Relaxed point defects in CuSc3O6 (P-1)

Each is one defect in a periodic cell, named by the atoms that it adds and removes. Nearby atoms may have rearranged, and its site needn't be the most stable one. Unless it was free, the lattice is the bulk crystal's, which may come from another functional.

One O vacancy (Cu8O47Sc24, net moment 2 μB), relaxed in r2SCAN:
79
Lattice="6.0261 5.7043 5.9565 -6.0899 6.2851 -5.9497 -0.6969 -0.5105 11.9067" pbc="T T T"
O -5.47 6.039 -4.247
O -3.637 4.999 -2.57
Sc -2.718 6.452 -1.461
O -2.938 8.571 -1.131
O -4.524 6.588 -0.279
Cu -6.418 6.046 -0.018
O -2.216 5.34 0.185
O -0.21 1.731 0.312
Sc -1.568 3.459 0.318
O -0.327 7.787 0.416
Sc -1.712 9.496 0.353
O -3.651 3.409 1.223
Sc -3.799 5.57 1.452
O 0.535 5.796 1.724
O -5.877 5.743 1.862
Sc -0.863 1.142 2.227
O -0.857 3.163 2.341
O -1.175 9.42 2.326
O -2.771 7.027 2.455
Sc -0.595 7.454 2.486
Cu -3.399 2.897 2.974
Cu -3.394 8.902 3.012
Sc 0.242 4.504 3.322
Sc 0.273 10.387 3.348
O -3.937 4.627 3.422
O 2.323 4.65 3.423
O 1.039 8.376 3.455
O -0.847 6.07 4.039
Sc -2.941 6.221 4.438
Sc 3.326 6.117 4.535
O -3.017 8.296 4.787
O 3.299 8.223 4.861
O -0.054 3.792 5.244
O -0.091 9.911 5.365
Sc 1.23 8.297 5.584
O 1.543 6.26 5.686
O -4.568 6.358 5.658
Sc 1.25 2.316 5.808
Cu -6.714 5.744 5.849
Cu -0.352 5.714 5.904
O -2.242 5.182 6.148
Sc -1.955 3.171 6.283
O 3.89 5.2 6.334
Sc -1.946 9.185 6.278
O -0.589 7.558 6.47
O -0.623 1.592 6.556
O -4.008 3.252 7.035
O 2.32 3.2 7.17
Sc -4.039 5.357 7.354
Sc 2.152 5.274 7.465
O 0.081 5.369 7.772
O -1.621 9.12 8.316
O -1.791 3.098 8.44
O 3.116 6.852 8.443
O -3.138 6.803 8.481
Sc -0.988 7.115 8.5
Sc -0.978 1.096 8.559
Cu -3.724 2.631 8.918
Cu -3.725 8.661 8.906
Sc -0.178 10.029 9.318
Sc -0.177 4.066 9.375
O 2.014 4.488 9.441
O 0.456 2.102 9.532
O 0.438 8.048 9.548
O 5.206 5.83 9.961
O -1.304 5.739 10.118
Sc 3.055 5.924 10.453
O 2.971 8.08 10.675
O -0.451 3.731 11.433
O -0.542 9.678 11.4
Sc 0.998 2.027 11.518
Sc 0.871 8.036 11.539
O 1.486 6.144 11.716
Cu -0.727 5.51 11.871
O 3.795 4.928 12.126
O 2.05 2.978 12.998
Sc 1.98 5.047 13.33
O 2.897 6.465 14.484
O 4.726 5.364 16.043
